Relaxed crystal structures

CeP (Fm-3m), relaxed in r2SCAN:
{"group": "Fm-3m", "cell": {"a": 5.926}, "sites": [["Ce", "4a", 0, 0, 0], ["P", "4b", 0.5, 0.5, 0.5]]}

La2Ce3P4Te (R-3m), relaxed in r2SCAN:
{"group": "R-3m", "cell": {"a": 4.278, "c": 53.231}, "sites": [["Te", "3a", 0, 0, 0], ["La", "6c", 0, 0, 0.2924], ["Ce", "6c", 0, 0, 0.1039], ["Ce", "3b", 0, 0, 0.5], ["P", "6c", 0, 0, 0.4042], ["P", "6c", 0, 0, 0.1985]]}
